Relaxed structures from a DFT study of gaseous SnMe(OH); name: hydroxo(methyl)tin

They can include metastable forms and fragments. An ion may have rearranged or come apart. Learned potentials proposed many of the starting structures.

The neutral form of SnMe(OH) (1 C, 4 H, 1 O and 1 Sn atoms, singlet), relaxed in ωB97X-D3(BJ):
7
pbc="F F F"
Sn -1.344 -0.416 0.091
C 0.222 0.934 -0.541
H 0.77 1.277 0.341
H 0.928 0.384 -1.171
H -0.152 1.799 -1.093
O -0.019 -1.604 0.975
H -0.405 -2.375 1.398

The cation of SnMe(OH) (1 C, 4 H, 1 O and 1 Sn atoms, charge +1, doublet), relaxed in ωB97X-D3(BJ):
7
pbc="F F F"
Sn -1.094 -0.217 0.617
C 0.31 1.093 -0.486
H 0.501 1.951 0.156
H 1.159 0.42 -0.611
H -0.197 1.356 -1.413
O -0.183 -1.893 0.665
H -0.496 -2.71 1.071

The anion of SnMe(OH) (1 C, 4 H, 1 O and 1 Sn atoms, charge -1, doublet), relaxed in ωB97X-D3(BJ):
7
pbc="F F F"
Sn 1.049 0.41 1.253
C 0.003 0.598 -0.723
H 0.341 1.494 -1.257
H 0.208 -0.274 -1.356
H -1.081 0.676 -0.579
O 0.037 -1.357 1.696
H -0.557 -1.548 0.966
